Relaxed crystal structures

Ta2S (Pbcm), relaxed in r2SCAN:
{"group": "Pbcm", "cell": {"a": 7.387, "b": 5.616, "c": 15.252}, "sites": [["Ta", "4d", 0.0088, 0.1329, 0.25], ["Ta", "4d", 0.3498, 0.8718, 0.25], ["Ta", "8e", 0.0956, 0.6045, 0.5908], ["Ta", "8e", 0.2822, 0.1043, 0.6544], ["S", "4c", 0.1778, 0.25, 0], ["S", "8e", 0.4126, 0.7334, 0.5982]]}

TaS2 (P63/mmc), relaxed in r2SCAN:
{"group": "P6_3/mmc", "cell": {"a": 3.357, "c": 24.956}, "sites": [["Ta", "2a", 0, 0, 0], ["Ta", "2b", 0, 0, 0.25], ["S", "4f", "1/3", "2/3", 0.061], ["S", "4f", "1/3", "2/3", 0.688]]}

Ta27S50 (P1), relaxed in r2SCAN:
{"group": "P1", "cell": {"a": 10.39, "b": 10.415, "c": 14.56, "alpha": 100.68, "beta": 90.08, "gamma": 106.72}, "sites": [["Ta", "1a", 0, 0, 0], ["Ta", "1a", 0.0054, 0.4445, 0.167], ["Ta", "1a", 0.0348, 0.9603, 0.6021], ["Ta", "1a", 0.075, 0.9162, 0.1997], ["Ta", "1a", 0.1239, 0.888, 0.8043], ["Ta", "1a", 0.1545, 0.8364, 0.4047], ["Ta", "1a", 0.1923, 0.8005, 0.0057], ["Ta", "1a", 0.2439, 0.7669, 0.6027], ["Ta", "1a", 0.2696, 0.718, 0.2029], ["Ta", "1a", 0.3228, 0.6859, 0.8036], ["Ta", "1a", 0.35, 0.6409, 0.4068], ["Ta", "1a", 0.3938, 0.5943, 0.0002], ["Ta", "1a", 0.4343, 0.56, 0.6026], ["Ta", "1a", 0.4465, 0.0031, 0.7682], ["Ta", "1a", 0.476, 0.5146, 0.1974], ["Ta", "1a", 0.5105, 0.4791, 0.8012], ["Ta", "1a", 0.5585, 0.4371, 0.4027], ["Ta", "1a", 0.5918, 0.3996, 0.0032], ["Ta", "1a", 0.6314, 0.3552, 0.6012], ["Ta", "1a", 0.6827, 0.3276, 0.2033], ["Ta", "1a", 0.7142, 0.278, 0.8026], ["Ta", "1a", 0.7535, 0.2412, 0.4061], ["Ta", "1a", 0.8006, 0.207, 0.0045], ["Ta", "1a", 0.831, 0.1564, 0.6021], ["Ta", "1a", 0.8816, 0.1282, 0.2028], ["Ta", "1a", 0.9168, 0.0782, 0.8008], ["Ta", "1a", 0.9538, 0.0399, 0.4028], ["S", "1a", 0.0138, 0.7446, 0.6553], ["S", "1a", 0.0274, 0.2355, 0.0824], ["S", "1a", 0.0356, 0.6918, 0.2521], ["S", "1a", 0.0496, 0.1945, 0.6843], ["S", "1a", 0.0907, 0.666, 0.8511], ["S", "1a", 0.096, 0.1524, 0.2866], ["S", "1a", 0.1226, 0.6197, 0.4572], ["S", "1a", 0.1356, 0.1199, 0.8852], ["S", "1a", 0.1567, 0.5726, 0.0518], ["S", "1a", 0.1719, 0.0727, 0.4841], ["S", "1a", 0.2075, 0.5476, 0.6548], ["S", "1a", 0.2145, 0.0337, 0.0881], ["S", "1a", 0.238, 0.4946, 0.2513], ["S", "1a", 0.2559, 0.0084, 0.6828], ["S", "1a", 0.2816, 0.4613, 0.8503], ["S", "1a", 0.2887, 0.9494, 0.2866], ["S", "1a", 0.3247, 0.4185, 0.4518], ["S", "1a", 0.3403, 0.9211, 0.8979], ["S", "1a", 0.3608, 0.3734, 0.0504], ["S", "1a", 0.3759, 0.8772, 0.4839], ["S", "1a", 0.4003, 0.3382, 0.6508], ["S", "1a", 0.4094, 0.8267, 0.0876], ["S", "1a", 0.4483, 0.2999, 0.252], ["S", "1a", 0.4705, 0.7957, 0.6834], ["S", "1a", 0.4796, 0.252, 0.8514], ["S", "1a", 0.4857, 0.7456, 0.2851], ["S", "1a", 0.5209, 0.2157, 0.4509], ["S", "1a", 0.5367, 0.713, 0.8881], ["S", "1a", 0.5707, 0.1823, 0.055], ["S", "1a", 0.5718, 0.6712, 0.4838], ["S", "1a", 0.5965, 0.1311, 0.6534], ["S", "1a", 0.6103, 0.6344, 0.0847], ["S", "1a", 0.651, 0.1061, 0.2516], ["S", "1a", 0.6523, 0.5888, 0.6856], ["S", "1a", 0.6823, 0.0565, 0.8535], ["S", "1a", 0.6915, 0.559, 0.2874], ["S", "1a", 0.7222, 0.0169, 0.4504], ["S", "1a", 0.7274, 0.5093, 0.8838], ["S", "1a", 0.7726, 0.4751, 0.4901], ["S", "1a", 0.7707, 0.9873, 0.0536], ["S", "1a", 0.8046, 0.9357, 0.6513], ["S", "1a", 0.8129, 0.4476, 0.0815], ["S", "1a", 0.8453, 0.904, 0.2505], ["S", "1a", 0.848, 0.3894, 0.6862], ["S", "1a", 0.8892, 0.8606, 0.8511], ["S", "1a", 0.8992, 0.3631, 0.2972], ["S", "1a", 0.923, 0.8182, 0.4528], ["S", "1a", 0.9318, 0.3131, 0.8835], ["S", "1a", 0.9603, 0.7793, 0.0497], ["S", "1a", 0.972, 0.2725, 0.4884]]}

TaS3 (C2/m), relaxed in r2SCAN:
{"group": "C2/m", "cell": {"a": 20.552, "b": 3.361, "c": 15.357, "beta": 111.77}, "sites": [["Ta", "4i", 0.1538, 0, 0.4506], ["Ta", "4i", 0.1538, 0, 0.9545], ["Ta", "4i", 0.3254, 0, 0.787], ["S", "4i", 0.1077, 0, 0.271], ["S", "4i", 0.1076, 0, 0.0884], ["S", "4i", 0.273, 0, 0.5911], ["S", "4i", 0.2681, 0, 0.2593], ["S", "4i", 0.2728, 0, 0.9314], ["S", "4i", 0.3773, 0, 0.1777], ["S", "4i", 0.3766, 0, 0.4476], ["S", "4i", 0.4442, 0, 0.1041], ["S", "4i", 0.4443, 0, 0.5875]]}

TaS2 (P-3m1), relaxed in r2SCAN:
{"group": "P-3m1", "cell": {"a": 3.381, "c": 6.193}, "sites": [["Ta", "1a", 0, 0, 0], ["S", "2d", "1/3", "2/3", 0.2446]]}

Ta6S (C2/c), relaxed in r2SCAN:
{"group": "C2/c", "cell": {"a": 14.2, "b": 5.275, "c": 14.835, "beta": 118.08}, "sites": [["Ta", "8f", 0.0363, 0.1476, 0.1742], ["Ta", "8f", 0.0631, 0.3369, 0.5943], ["Ta", "8f", 0.106, 0.319, 0.8174], ["Ta", "8f", 0.1609, 0.1595, 0.0459], ["Ta", "8f", 0.2111, 0.1478, 0.3969], ["Ta", "8f", 0.2477, 0.4076, 0.2518], ["S", "8f", 0.1089, 0.4138, 0.4565]]}
